Relaxed point defects in NaHo9Si6O26 (P3)

Each is one defect in a periodic cell, named by the atoms that it adds and removes. Nearby atoms may have rearranged, and its site needn't be the most stable one. Unless it was free, the lattice is the bulk crystal's, which may come from another functional.

O in place of one Si atom (Ho27Na3O79Si17, charge -2), loosely relaxed in r2SCAN:
126
Lattice="9.2856 0 -6.7298 -4.6428 8.0415 -6.7298 4.6428 8.0415 6.7298" pbc="T T T"
Ho 4.517 8.264 -10.12
O 5.343 5.21 -9.674
O 2.002 8.755 -9.73
O 6.482 10.072 -9.678
O 6.157 7.588 -8.698
O 7.719 5.519 -8.586
Si 6.174 5.983 -8.51
O 0.69 6.747 -8.479
O 3.357 6.92 -8.533
Si 1.975 7.738 -8.45
O 4.258 9.812 -8.298
Si 5.713 10.506 -8.303
O 5.609 12.133 -8.269
O 5.375 5.533 -7.163
O 1.822 8.75 -7.195
O 6.728 10.036 -7.132
Ho 9.03 5.274 -6.712
Ho -0.082 5.452 -6.747
Na 4.645 7.951 -6.699
O 7.358 3.762 -6.633
O 8.489 7.801 -6.408
O -0.789 7.884 -6.398
O 2.742 4.687 -6.286
O 2.571 11.464 -6.268
O 7.475 12.674 -6.222
O 9.964 4.035 -5.254
O 4.981 11.787 -5.252
O 7.977 1.252 -5.205
Ho 5.912 4.465 -5.244
Ho 5.739 0.795 -5.121
O 4.643 2.647 -5.124
Ho 2.453 2.667 -5.055
O 1.267 6.475 -5.09
Ho 1.132 8.85 -5.078
O 3.654 9.378 -5.053
O 9.342 10.746 -5.109
Si 3.567 10.967 -5.08
Ho 10.319 12.67 -5.077
O 5.899 14.501 -5.126
Si 2.709 5.673 -4.988
O -1.646 5.923 -5.021
Si -1.654 7.564 -5.039
Si 7.681 7.567 -5.002
O -3.069 8.309 -4.988
O 6.246 8.269 -5.007
O -0.004 10.666 -4.977
Ho 7.159 10.661 -5.04
Si 7.329 13.706 -4.979
O 8.631 14.622 -4.856
O 7.714 5.941 -4.794
O 3.991 6.597 -4.848
O 8.518 2.247 -4.31
O 8.61 8.296 -3.879
O 7.565 3.232 -3.784
O -0.68 7.992 -3.802
O 2.516 4.667 -3.712
O 2.986 11.545 -3.668
O 7.091 12.727 -3.681
Ho 9.439 5.08 -3.462
Ho 0.032 5.379 -3.353
Ho 4.626 8.175 -3.418
Ho 4.637 13.307 -3.382
O 11.39 8.669 -3.09
O 1.855 2.005 -2.988
O 5.504 4.965 -3
O 2.057 8.731 -3.025
O 6.457 10.039 -2.983
O 0.769 13.168 -2.938
O 6.381 7.386 -2.085
Si 6.309 5.792 -1.849
O 9.93 6.756 -1.847
O 3.417 6.884 -1.797
Si 11.255 7.705 -1.779
Ho 3.497 0.765 -1.714
O -0.397 1.722 -1.74
Si 1.023 2.483 -1.655
O 4.587 2.618 -1.689
Ho 6.761 2.706 -1.658
Ho 3.595 4.556 -1.674
O 7.784 5.101 -1.745
O 0.735 6.761 -1.742
O 12.634 6.87 -1.718
Si 2.031 7.723 -1.727
Ho -1.102 8.762 -1.701
Ho 8.221 8.844 -1.728
O 4.267 9.705 -1.66
O -0.013 10.644 -1.706
Ho 2.151 10.736 -1.716
O 9.241 10.739 -1.748
Ho 11.459 10.777 -1.686
Ho 8.194 12.632 -1.651
O 3.1 13.413 -1.702
Si 1.564 13.936 -1.749
O 0.853 4.097 -1.631
Si 5.668 10.497 -1.628
O 5.455 12.108 -1.591
Ho -1.079 12.556 -1.63
O 11.001 8.758 -0.562
O 1.999 2.004 -0.454
O 5.477 5.401 -0.509
O 1.889 8.765 -0.491
O 6.683 10.054 -0.444
O 0.769 13.436 -0.426
Ho 9.209 5.471 -0.074
Na 4.649 7.954 0.012
Na 0.001 16.047 -0.012
O 8.493 7.812 0.307
O 2.743 11.556 0.338
O 3.126 4.637 0.538
Ho 5.527 4.601 1.583
O 1.346 6.544 1.591
Ho 1.176 8.84 1.605
O 3.671 9.406 1.642
Si 3.572 10.993 1.628
O 4.992 11.81 1.591
Ho 2.348 2.69 1.661
Si 2.721 5.683 1.735
O 7.622 5.878 1.726
Si 7.635 7.514 1.68
O 6.249 8.297 1.722
O 4.048 6.596 1.873
O 8.596 8.004 2.911
O 2.796 11.552 2.949
O 2.57 4.755 3.086
Ho 4.564 8.186 3.323
O 6.206 7.498 4.791

O in place of one Si atom (Ho27Na3O79Si17, charge -4), loosely relaxed in r2SCAN:
126
Lattice="9.2856 0 -6.7298 -4.6428 8.0415 -6.7298 4.6428 8.0415 6.7298" pbc="T T T"
Ho 4.436 8.516 -10.281
O 2.031 8.715 -9.662
O 6.343 10.123 -9.693
O 5.414 5.074 -9.615
O 6.227 7.59 -8.792
O 7.728 5.494 -8.573
Si 6.184 6.004 -8.529
O 0.764 6.68 -8.462
O 3.422 6.894 -8.546
Si 2.038 7.684 -8.417
Si 5.725 10.478 -8.218
O 5.628 12.113 -8.171
O 4.32 9.736 -8.044
O 5.378 5.626 -7.161
O 1.86 8.678 -7.148
O 6.841 10.022 -7.131
Ho 9.007 5.212 -6.691
Na 4.652 7.918 -6.708
O 7.274 3.777 -6.645
O 8.487 7.742 -6.393
O -0.77 7.877 -6.435
O 2.589 4.748 -6.347
O 2.615 11.476 -6.247
O 7.572 12.633 -6.188
O 8.046 0.893 -5.275
O 4.556 2.774 -5.259
O 9.936 3.891 -5.301
Ho 5.82 4.561 -5.231
O 5.015 11.798 -5.235
O 5.994 14.524 -5.165
Ho 6.032 1.03 -5.098
Ho 2.441 2.657 -5.09
Si -1.636 7.583 -5.069
Ho 1.161 8.837 -5.073
Ho -2.273 10.689 -5.09
O 9.392 10.717 -5.114
Si 3.609 10.965 -5.06
Ho 10.316 12.687 -5.067
Si 2.624 5.686 -5.016
O -1.657 5.942 -5.019
O 1.177 6.468 -5.046
Si 7.707 7.504 -4.971
O 6.238 8.123 -4.988
O -3.018 8.374 -5.042
O 3.71 9.381 -4.993
O 0.041 10.66 -4.993
Ho 7.209 10.656 -5.019
Si 7.403 13.707 -4.969
O 3.869 6.651 -4.935
O 8.798 14.46 -4.774
O 7.779 5.879 -4.743
O 6.823 3.061 -3.891
O 8.605 8.308 -3.879
O -0.676 8.047 -3.833
O 2.512 4.672 -3.74
O 2.99 11.552 -3.665
O 7.089 12.721 -3.673
O 8.218 2.925 -3.409
Ho 9.446 4.88 -3.448
Ho 0.001 5.349 -3.354
Ho 4.65 8.063 -3.407
Ho 4.693 13.325 -3.396
O 11.437 8.593 -3.165
O 1.861 2.015 -3.008
O 5.347 5.363 -3.046
O 2.05 8.72 -3.025
O 6.436 10.015 -3.024
O 0.77 13.192 -2.955
O 9.931 6.697 -1.892
O 6.418 7.475 -1.949
O -0.406 1.755 -1.774
O 7.728 5.099 -1.769
Si 6.294 5.87 -1.825
O 0.689 6.786 -1.765
Si 11.221 7.696 -1.813
O -0.016 10.648 -1.773
O 9.193 10.779 -1.809
Si 1.583 13.952 -1.771
Ho 3.54 0.808 -1.748
Si 1.029 2.487 -1.673
Ho 6.869 2.643 -1.658
O 4.627 2.666 -1.724
Ho 3.608 4.573 -1.683
O 3.369 6.885 -1.728
O 12.612 6.883 -1.663
Si 1.997 7.73 -1.721
Ho -1.07 8.709 -1.698
Ho 8.292 8.843 -1.679
O 4.259 9.648 -1.677
Si 5.654 10.455 -1.668
Ho 2.157 10.738 -1.738
Ho 11.403 10.834 -1.716
Ho 8.178 12.667 -1.66
O 3.12 13.447 -1.729
O 0.869 4.105 -1.639
O 5.4 12.057 -1.626
Ho -1.07 12.559 -1.618
O 10.805 8.829 -0.718
O 2.04 2.023 -0.496
O 5.476 5.409 -0.498
O 1.814 8.795 -0.511
O 6.672 10.048 -0.47
O 0.796 13.423 -0.454
Ho 9.189 5.508 -0.067
Na 4.726 7.943 0.007
Ho 4.579 13.465 -0.036
Na 0.029 15.983 -0.007
O 8.463 7.74 0.272
O 2.78 11.566 0.299
O 3.147 4.603 0.541
O 1.351 6.482 1.501
Ho 5.569 4.587 1.578
Ho 1.17 8.789 1.596
O 3.687 9.395 1.595
Si 3.578 10.981 1.596
O 4.994 11.799 1.589
Si 2.731 5.66 1.72
Si 7.697 7.536 1.697
O 6.286 8.292 1.742
O 7.665 5.891 1.784
O 4.043 6.59 1.874
O 8.657 8.054 2.906
O 2.813 11.54 2.918
O 2.554 4.738 3.078
Ho 4.561 8.187 3.32
O 6.209 7.515 4.78

O in place of one Si atom (Ho27Na3O79Si17, charge -6), relaxed in r2SCAN:
126
Lattice="9.2856 0 -6.7298 -4.6428 8.0415 -6.7298 4.6428 8.0415 6.7298" pbc="T T T"
Ho 4.467 7.952 -10.108
O 5.3 5.449 -9.798
O 2.114 8.378 -9.834
O 6.746 10.101 -9.669
O 4.275 9.905 -8.712
O 7.702 5.304 -8.536
Si 6.176 5.883 -8.484
O 6.217 7.505 -8.495
Si 5.728 10.558 -8.472
O 0.655 6.764 -8.26
O 3.355 6.86 -8.256
Si 1.994 7.722 -8.343
O 5.805 12.184 -8.348
O 5.424 5.164 -7.256
O 1.764 8.92 -7.271
O 6.496 9.969 -7.157
Na 4.717 8.127 -6.724
O 7.761 3.427 -6.52
O 2.426 4.625 -6.376
O 2.954 11.46 -6.353
O -0.83 8.267 -6.232
O 8.477 8.296 -6.181
O 7.571 12.545 -6.245
O 5.859 14.458 -5.437
O 1.156 6.549 -5.291
O 3.915 6.526 -5.252
Si 2.563 5.707 -5.167
O -1.587 5.901 -5.177
O 7.761 5.932 -5.185
Si 7.303 13.756 -5.183
Si 8.222 2.861 -5.053
Ho 1.139 8.906 -5.074
O 3.593 9.216 -5.062
Ho -2.241 10.616 -5.106
Ho 7.148 10.63 -5.105
Ho 1.099 12.595 -5.146
Ho 10.299 12.681 -5.127
O 8.647 14.63 -5.138
O 8.487 1.302 -5.01
O 4.532 3.083 -5.014
Ho 5.663 4.847 -5.029
Si -1.598 7.532 -5.009
Si 7.687 7.554 -4.96
Ho 10.43 8.865 -4.991
O -0.103 10.717 -5.044
O 9.347 10.748 -4.989
Si 3.579 10.811 -4.979
Ho 5.708 1.157 -4.892
O 6.23 8.197 -4.866
O 9.567 3.754 -4.795
O -3.037 8.197 -4.834
O 4.991 11.606 -4.83
O 3.116 13.823 -4.79
O 6.976 3.158 -4.059
O 2.409 11.208 -3.91
O 2.344 4.965 -3.728
O -0.658 7.808 -3.685
O 8.646 7.823 -3.666
O 7.116 13.038 -3.73
Ho 0.072 5.466 -3.4
Ho 4.487 7.8 -3.369
Ho 4.841 13.55 -3.41
Ho 9.448 5.521 -3.297
O 5.125 5.624 -3.138
O 2.035 1.997 -2.991
O 1.965 8.505 -2.982
O 0.665 13.495 -3.04
O 11.223 8.674 -2.894
O 7.054 10.451 -2.947
O 4.181 9.936 -2.235
O 4.623 2.553 -2.11
O 6.055 8.427 -2.052
O 7.976 4.841 -2.04
Si 5.761 10.222 -1.895
Si 1.023 2.4 -1.796
O 0.694 3.986 -1.797
Ho 3.761 4.599 -1.835
O -0.021 10.684 -1.76
O 5.53 12.02 -1.787
O 3.098 13.182 -1.832
Si 1.634 13.887 -1.782
O 1.678 15.497 -1.767
Ho 3.586 0.742 -1.728
Ho 6.718 3.086 -1.677
O 12.596 6.842 -1.665
Ho 2.192 10.724 -1.729
Ho 11.468 10.738 -1.699
Ho 8.022 12.369 -1.739
Ho -1.117 12.568 -1.735
Si 1.959 7.701 -1.563
Ho -1.115 8.815 -1.641
O 9.356 10.657 -1.603
O 0.635 6.741 -1.524
O 9.927 6.841 -1.526
O 3.328 6.873 -1.491
Si 11.264 7.759 -1.534
Ho 8.146 8.709 -1.474
O 1.826 1.973 -0.45
O 5.403 4.632 -0.493
O 0.834 13.215 -0.539
O 1.782 8.86 -0.444
O 6.516 10.167 -0.428
Na 5.291 7.221 -0.269
O 11.227 8.839 -0.322
Ho 8.907 5.267 -0.111
O 7.572 6.947 -0.103
Ho 4.705 13.091 -0.111
Na 0.082 0.078 -0.003
Ho 0.018 5.154 -0.036
O 2.429 4.588 0.298
O 2.891 11.45 0.322
O 8.488 8.862 0.829
Si 2.665 5.628 1.534
O 4.056 6.407 1.541
O 1.309 6.549 1.505
Si 7.724 7.484 1.534
Ho 7.128 10.57 1.587
Si 3.539 10.877 1.716
O 3.567 9.281 1.78
O 4.952 11.684 1.804
O 6.247 8.092 1.889
O 2.56 4.744 2.903
O 2.583 11.47 2.897
O 8.706 7.805 2.971
Ho 4.615 7.874 3.259
O 4.287 9.616 4.751

O in place of one Si atom (Ho27Na3O79Si17, charge +1, atomic moments summing to 0.9 μB), loosely relaxed in r2SCAN:
126
Lattice="9.2856 0 -6.7298 -4.6428 8.0415 -6.7298 4.6428 8.0415 6.7298" pbc="T T T"
Ho 4.558 8.147 -10.134
O 2.13 8.632 -9.782
O 5.374 5.23 -9.705
O 6.699 10.11 -9.632
O 6.249 7.54 -8.681
O 4.32 9.892 -8.562
O 7.742 5.364 -8.479
Si 6.227 5.938 -8.517
O 0.723 6.735 -8.452
Si 2.003 7.742 -8.416
Si 5.784 10.553 -8.357
O 3.394 6.924 -8.34
O 5.759 12.177 -8.238
O 1.713 8.873 -7.283
O 5.444 5.419 -7.194
O 6.621 9.953 -7.098
Na 4.817 8.104 -6.754
Ho 9.16 5.409 -6.742
O 7.479 3.472 -6.513
O -0.779 7.909 -6.385
O 8.494 7.844 -6.343
O 2.678 11.536 -6.341
O 3.044 4.553 -6.157
O 7.654 12.567 -6.164
Ho 5.664 4.376 -5.314
O 1.309 6.462 -5.308
O 4.599 2.482 -5.16
Si 8.182 2.858 -5.158
O 5.935 14.429 -5.206
Ho 5.839 0.713 -5.081
O 8.323 1.274 -5.144
Ho 1.139 8.845 -5.108
O 3.632 9.331 -5.089
Si 3.549 10.929 -5.095
O 4.979 11.735 -5.125
Ho 10.276 12.616 -5.12
O 9.58 3.702 -5.021
Si 2.613 5.573 -5.005
O 7.665 5.817 -4.991
O -1.66 5.912 -5.028
Si 7.646 7.455 -4.985
Si -1.618 7.551 -5.021
Ho 7.121 10.626 -5.034
O 9.321 10.633 -4.952
Ho -2.199 10.691 -5.026
O 0.006 10.695 -5.035
Ho 1.053 12.617 -5.016
Si 7.364 13.662 -5.004
O 6.247 8.218 -4.918
O -3 8.339 -4.92
O 8.649 14.6 -4.868
O 3.908 6.604 -4.762
O 7.12 3.275 -3.995
O 4.826 5.875 -3.816
O -0.604 7.917 -3.785
O 2.747 11.467 -3.778
O 2.335 4.735 -3.663
O 8.617 7.901 -3.74
O 7.11 12.734 -3.668
Ho -0.022 5.338 -3.376
Ho 4.74 13.363 -3.388
Ho 9.382 5.365 -3.346
Ho 4.631 8.225 -3.326
O 2.035 8.717 -3.018
O 11.325 8.682 -3.028
O 0.725 13.32 -2.961
O 1.941 2.03 -2.946
O 6.499 9.938 -2.933
O 4.654 2.895 -1.879
O 7.933 4.861 -1.853
O -0.352 1.672 -1.753
Ho 6.866 2.809 -1.786
Ho 11.477 10.726 -1.8
O 3.1 13.28 -1.779
Si 1.616 13.958 -1.755
Ho 3.618 0.885 -1.7
Ho 3.421 4.649 -1.686
O 0.727 6.73 -1.71
O 9.962 6.773 -1.697
O 3.392 6.93 -1.731
O 12.657 6.885 -1.714
O 6.214 7.403 -1.664
Si 1.997 7.741 -1.704
Si 11.283 7.723 -1.694
Ho -1.067 8.814 -1.681
O 4.273 9.783 -1.667
O -0.006 10.716 -1.672
O 9.282 10.739 -1.721
Ho 2.147 10.753 -1.702
Ho 8.203 12.639 -1.666
Si 1.054 2.455 -1.641
O 0.835 4.069 -1.587
O 6.042 6.015 -1.631
Ho 8.309 8.834 -1.646
Si 5.719 10.501 -1.601
O 5.586 12.121 -1.559
Ho -1.097 12.607 -1.644
O 5.367 5.604 -0.483
O 1.818 8.788 -0.479
O 11.07 8.81 -0.51
O 2.043 2.024 -0.427
O 6.694 9.983 -0.419
O 0.824 13.453 -0.438
Ho 9.058 5.38 -0.081
Ho 4.466 13.485 -0.059
Na 0.089 15.995 0.022
Na 4.644 8.03 0.074
O 8.509 7.782 0.345
O 2.827 4.629 0.441
O 2.7 11.515 0.375
O 1.292 6.462 1.545
O 5.012 11.801 1.511
Ho 1.136 8.786 1.637
Si 3.597 10.969 1.627
Si 2.714 5.669 1.69
Si 7.692 7.5 1.734
O 3.693 9.381 1.707
Ho 7.083 10.586 1.679
O 7.651 5.864 1.79
O 4.04 6.549 1.797
O 6.297 8.274 1.8
O 2.512 4.712 2.997
O 8.684 7.955 2.953
O 2.887 11.576 2.968
Ho 4.621 8.095 3.348
O 6.345 7.519 4.816

O in place of one Si atom (Ho27Na3O79Si17, charge -1, atomic moments summing to 0.9 μB), loosely relaxed in r2SCAN:
126
Lattice="9.2856 0 -6.7298 -4.6428 8.0415 -6.7298 4.6428 8.0415 6.7298" pbc="T T T"
Ho 4.585 8.233 -10.067
O 2.069 8.744 -9.774
O 5.324 5.273 -9.729
O 6.47 10.051 -9.684
O 6.193 7.567 -8.665
O 7.71 5.437 -8.585
Si 6.184 5.956 -8.528
O 0.711 6.756 -8.5
O 3.384 6.927 -8.498
Si 1.998 7.745 -8.47
O 4.263 9.819 -8.317
Si 5.718 10.517 -8.307
O 5.614 12.146 -8.272
O 5.391 5.463 -7.194
O 1.809 8.77 -7.226
O 6.736 10.054 -7.138
Ho -0.067 5.457 -6.757
Ho 9.038 5.288 -6.718
Na 4.658 7.957 -6.695
O 7.375 3.761 -6.592
O 8.489 7.79 -6.407
O -0.784 7.874 -6.395
O 2.755 4.668 -6.286
O 2.611 11.483 -6.293
O 7.539 12.697 -6.193
O 7.945 1.52 -5.28
O 9.884 3.957 -5.226
Ho 5.852 4.496 -5.219
O 4.994 11.772 -5.235
Ho 5.722 0.782 -5.119
O 4.651 2.647 -5.111
Ho 2.45 2.655 -5.054
O 1.287 6.477 -5.103
Ho 1.134 8.839 -5.093
O 3.639 9.364 -5.066
Ho -2.248 10.712 -5.061
O 9.344 10.715 -5.101
Si 3.575 10.955 -5.089
Ho 10.326 12.639 -5.101
O 5.853 14.476 -5.134
Si 2.718 5.662 -4.994
O -1.632 5.91 -5.016
Si -1.65 7.549 -5.037
Si 7.672 7.562 -5.004
O -3.069 8.293 -4.981
O 6.247 8.284 -5.003
O 0.013 10.675 -4.998
Ho 7.158 10.675 -5.039
Si 7.316 13.746 -4.973
O 4.034 6.547 -4.855
O 8.531 14.775 -4.858
O 7.687 5.933 -4.811
O 8.5 2.324 -4.3
O 8.618 8.24 -3.864
O 7.592 3.305 -3.764
O -0.682 8.002 -3.804
O 2.498 4.665 -3.713
O 2.952 11.544 -3.698
O 7.105 12.759 -3.677
Ho 9.423 5.145 -3.434
Ho 0.044 5.351 -3.361
Ho 4.615 8.166 -3.421
Ho 4.643 13.306 -3.377
O 11.368 8.688 -3.06
O 1.859 2.007 -2.979
O 5.497 4.956 -2.986
O 2.049 8.719 -3.031
O 6.485 10.049 -2.976
O 0.771 13.175 -2.927
O 6.345 7.392 -2.07
Si 6.286 5.798 -1.834
O 0.716 6.752 -1.75
O 9.936 6.77 -1.806
O 3.406 6.872 -1.806
O 12.639 6.861 -1.751
Si 11.267 7.71 -1.755
O 9.262 10.733 -1.752
Ho 3.502 0.76 -1.71
O -0.392 1.71 -1.733
O 4.588 2.614 -1.7
Ho 3.571 4.542 -1.673
O 7.776 5.134 -1.749
Si 2.019 7.708 -1.734
Ho -1.082 8.774 -1.691
Ho 8.203 8.844 -1.735
O 4.268 9.71 -1.684
O -0.011 10.658 -1.713
Ho 2.155 10.728 -1.727
Ho 11.469 10.76 -1.695
Ho 8.192 12.625 -1.657
O 3.107 13.411 -1.699
Si 1.574 13.943 -1.742
Si 1.026 2.474 -1.646
Ho 6.749 2.713 -1.645
O 0.845 4.087 -1.619
Si 5.672 10.498 -1.632
O 5.465 12.11 -1.594
Ho -1.074 12.569 -1.628
O 5.463 5.38 -0.495
O 11.081 8.749 -0.513
O 1.869 8.752 -0.498
O 2 1.999 -0.44
O 6.674 10.047 -0.44
O 0.775 13.463 -0.412
Ho 9.182 5.465 -0.063
Na 4.65 7.954 0.004
Na 0.011 16.019 -0.018
O 8.488 7.832 0.313
O 2.724 11.537 0.336
O 3.024 4.634 0.511
Ho 5.58 4.601 1.609
O 1.321 6.495 1.615
Ho 1.171 8.822 1.613
O 3.653 9.387 1.641
Si 3.564 10.975 1.619
O 4.985 11.793 1.579
Si 2.726 5.673 1.735
O 7.623 5.888 1.73
Si 7.63 7.526 1.684
O 6.238 8.296 1.727
O 4.048 6.579 1.863
O 8.594 8.02 2.91
O 2.787 11.535 2.942
O 2.561 4.716 3.062
Ho 4.569 8.178 3.322
O 6.213 7.502 4.788

O in place of one Si atom (Ho27Na3O79Si17, charge -3, atomic moments summing to 0.9 μB), loosely relaxed in r2SCAN:
126
Lattice="9.2856 0 -6.7298 -4.6428 8.0415 -6.7298 4.6428 8.0415 6.7298" pbc="T T T"
Ho 4.579 8.266 -10.165
O 1.955 8.801 -9.735
O 6.477 10.044 -9.678
O 5.416 5.117 -9.595
O 6.186 7.562 -8.695
O 3.362 6.921 -8.611
O 7.752 5.522 -8.54
O 0.71 6.741 -8.498
Si 1.987 7.749 -8.485
Ho 3.563 4.607 -8.363
Si 6.198 5.965 -8.446
O 4.255 9.755 -8.334
Si 5.695 10.475 -8.308
O 5.54 12.093 -8.269
O 1.85 8.718 -7.196
O 5.387 5.555 -7.097
O 6.706 10.023 -7.131
Ho -0.048 5.451 -6.756
Ho 9.061 5.249 -6.697
Na 4.628 7.949 -6.699
O 7.353 3.732 -6.643
O -0.761 7.883 -6.416
O 8.503 7.889 -6.399
O 2.691 4.724 -6.299
O 2.546 11.44 -6.259
O 7.395 12.678 -6.262
O 8.019 0.748 -5.261
O 9.91 3.957 -5.227
O 4.97 11.802 -5.238
Ho 5.747 0.808 -5.14
Ho 2.467 2.685 -5.057
O 4.647 2.666 -5.111
Ho 6.022 4.418 -5.105
O 1.218 6.473 -5.073
Si -1.612 7.559 -5.053
Ho 1.166 8.854 -5.095
O 9.34 10.763 -5.111
Si 3.557 10.979 -5.072
O 5.976 14.533 -5.087
Si 2.678 5.702 -4.995
O -1.617 5.92 -5.026
Si 7.689 7.599 -5.012
O -3.029 8.291 -5.012
O 6.24 8.268 -4.996
O 3.673 9.395 -5.025
O -0.014 10.65 -4.985
Ho 7.149 10.649 -5.032
Ho 10.353 12.674 -5.046
Si 7.37 13.667 -4.971
O 3.893 6.697 -4.875
O 8.596 1.954 -4.8
O 7.734 5.981 -4.847
O 8.769 14.423 -4.823
O 8.596 8.32 -3.866
O -0.661 7.995 -3.806
O 2.52 4.688 -3.72
O 2.955 11.561 -3.671
O 7.098 12.679 -3.687
O 7.481 3.538 -3.607
Ho 9.26 4.942 -3.453
Ho 4.634 8.151 -3.4
Ho 4.655 13.307 -3.379
Ho 0.027 5.376 -3.345
O 11.402 8.644 -3.135
O 1.87 2.01 -2.996
O 5.402 5.262 -2.971
O 2.033 8.753 -3.019
O 6.448 10.038 -2.985
O 0.765 13.19 -2.945
O 9.931 6.726 -1.871
O 6.354 7.507 -1.931
O -0.397 1.723 -1.756
O 3.396 6.922 -1.763
Si 11.231 7.706 -1.811
O 9.216 10.754 -1.752
Si 1.58 13.934 -1.754
Ho 3.537 0.806 -1.725
Si 1.028 2.473 -1.664
O 4.603 2.684 -1.72
Ho 6.804 2.729 -1.708
Ho 3.581 4.607 -1.664
Si 6.261 5.905 -1.748
O 0.732 6.769 -1.734
O 12.623 6.89 -1.698
Si 2.012 7.75 -1.721
Ho -1.101 8.771 -1.711
Ho 8.246 8.848 -1.699
O 4.257 9.723 -1.658
O -0.031 10.67 -1.717
Ho 2.147 10.758 -1.714
Ho 11.433 10.802 -1.701
O 3.109 13.398 -1.703
O 0.875 4.091 -1.631
O 7.729 5.229 -1.609
Si 5.669 10.496 -1.63
O 5.46 12.109 -1.6
Ho -1.093 12.575 -1.647
O 10.893 8.795 -0.643
O 2.006 1.987 -0.466
O 1.856 8.804 -0.497
O 5.409 5.454 -0.442
O 6.685 10.076 -0.435
O 0.78 13.429 -0.433
Ho 9.272 5.496 -0.065
Na 0.111 15.914 -0.059
Na 4.654 7.957 0.02
O 8.529 7.829 0.339
O 2.756 11.553 0.341
O 3.067 4.621 0.54
O 1.32 6.52 1.526
Ho 5.523 4.581 1.594
Ho 1.154 8.829 1.592
O 3.691 9.402 1.631
Si 3.593 10.988 1.622
O 5.009 11.807 1.587
Ho 2.323 2.672 1.658
Si 2.686 5.669 1.744
O 7.655 5.879 1.73
Si 7.648 7.515 1.693
O 6.251 8.275 1.725
O 4.01 6.587 1.889
O 8.606 8.017 2.919
O 2.836 11.554 2.951
O 2.545 4.731 3.085
Ho 4.557 8.172 3.317
O 6.23 7.497 4.786

O in place of one Si atom (Ho27Na3O79Si17, charge -5, atomic moments summing to 0.8 μB), loosely relaxed in r2SCAN:
126
Lattice="9.2856 0 -6.7298 -4.6428 8.0415 -6.7298 4.6428 8.0415 6.7298" pbc="T T T"
Ho 4.48 7.958 -10.11
O 5.302 5.439 -9.8
O 2.124 8.396 -9.808
O 6.726 10.098 -9.669
O 4.261 9.908 -8.701
O 7.708 5.312 -8.532
Si 6.182 5.887 -8.497
O 6.212 7.506 -8.499
Si 5.716 10.562 -8.466
O 5.788 12.189 -8.356
O 0.659 6.769 -8.254
Si 2.001 7.72 -8.326
O 3.36 6.854 -8.233
O 5.428 5.168 -7.267
O 1.775 8.917 -7.252
O 6.495 9.977 -7.156
Na 4.729 8.104 -6.706
O 7.696 3.448 -6.495
O 2.489 4.616 -6.351
O 2.92 11.48 -6.367
O 7.561 12.558 -6.258
O -0.816 8.259 -6.226
O 8.475 8.273 -6.191
O 5.863 14.487 -5.434
O 1.231 6.545 -5.256
O -1.562 5.897 -5.173
O 7.742 5.938 -5.179
Si 7.301 13.764 -5.19
Si 8.22 2.855 -5.054
Ho 5.721 4.749 -5.126
Si 2.607 5.661 -5.112
O 4.017 6.425 -5.099
Ho 1.125 8.928 -5.072
O 3.585 9.233 -5.077
Ho -2.243 10.616 -5.095
Ho 7.144 10.656 -5.101
O -0.105 10.759 -5.099
Ho 10.314 12.677 -5.138
O 8.652 14.628 -5.133
O 8.482 1.297 -5.021
O 4.565 3.028 -5.015
Si -1.591 7.527 -5.005
Si 7.674 7.564 -4.957
Ho 10.426 8.864 -5.005
Si 3.559 10.833 -4.995
O 9.351 10.75 -4.997
Ho 5.729 1.084 -4.916
O 6.223 8.223 -4.855
O 4.976 11.62 -4.854
O 9.564 3.755 -4.827
O -3.032 8.186 -4.834
O 3.116 13.826 -4.793
O 6.992 3.151 -4.038
O 2.389 11.229 -3.926
O 2.372 4.908 -3.686
O -0.649 7.814 -3.686
O 8.64 7.826 -3.667
O 7.11 13.038 -3.74
Ho 0.069 5.448 -3.394
Ho 4.454 7.913 -3.358
Ho 4.836 13.549 -3.408
Ho 9.436 5.514 -3.302
O 5.135 5.583 -3.101
O 0.68 13.483 -3.065
O 2.056 2.022 -2.966
O 1.98 8.527 -2.986
O 11.233 8.663 -2.909
O 7.056 10.463 -2.936
O 4.187 9.968 -2.246
O 4.605 2.542 -2.058
O 7.937 4.852 -2.061
O 6.041 8.432 -2.055
Si 5.768 10.245 -1.887
Si 1.023 2.393 -1.781
O 0.704 3.984 -1.768
O -0.026 10.679 -1.779
O 5.553 12.032 -1.771
O 3.108 13.188 -1.829
Si 1.638 13.882 -1.798
O 1.667 15.493 -1.771
Ho 3.583 0.713 -1.73
Ho 6.716 3.047 -1.7
Ho 3.638 4.506 -1.747
O 12.587 6.828 -1.683
Ho 2.177 10.745 -1.734
Ho 11.464 10.722 -1.711
Ho 8.036 12.376 -1.748
Ho -1.119 12.563 -1.742
Si 1.962 7.702 -1.576
Ho -1.122 8.82 -1.64
O 9.358 10.655 -1.596
O 0.645 6.736 -1.538
O 3.334 6.869 -1.528
O 9.907 6.851 -1.527
Si 11.259 7.75 -1.546
Ho 8.134 8.705 -1.484
O 5.388 4.716 -0.605
O 0.835 13.207 -0.556
O 1.79 8.859 -0.454
O 1.825 1.974 -0.434
O 6.485 10.15 -0.407
O 11.242 8.832 -0.338
Na 5.216 7.393 -0.198
Ho 8.887 5.274 -0.13
O 7.515 6.935 -0.107
Ho 4.721 13.101 -0.103
Na 0.084 0.057 -0.002
Ho -0.004 5.18 -0.035
O 2.438 4.59 0.298
O 2.903 11.453 0.32
O 8.498 8.828 0.8
Ho 5.742 4.591 1.526
Si 2.661 5.63 1.539
O 4.052 6.409 1.54
O 1.302 6.543 1.498
Si 7.713 7.48 1.526
Ho 7.142 10.544 1.597
Si 3.555 10.877 1.711
O 3.578 9.28 1.77
O 4.972 11.683 1.802
O 6.253 8.119 1.907
O 2.552 4.736 2.898
O 2.609 11.478 2.898
O 8.708 7.805 2.966
Ho 4.602 7.873 3.269
O 4.291 9.613 4.752
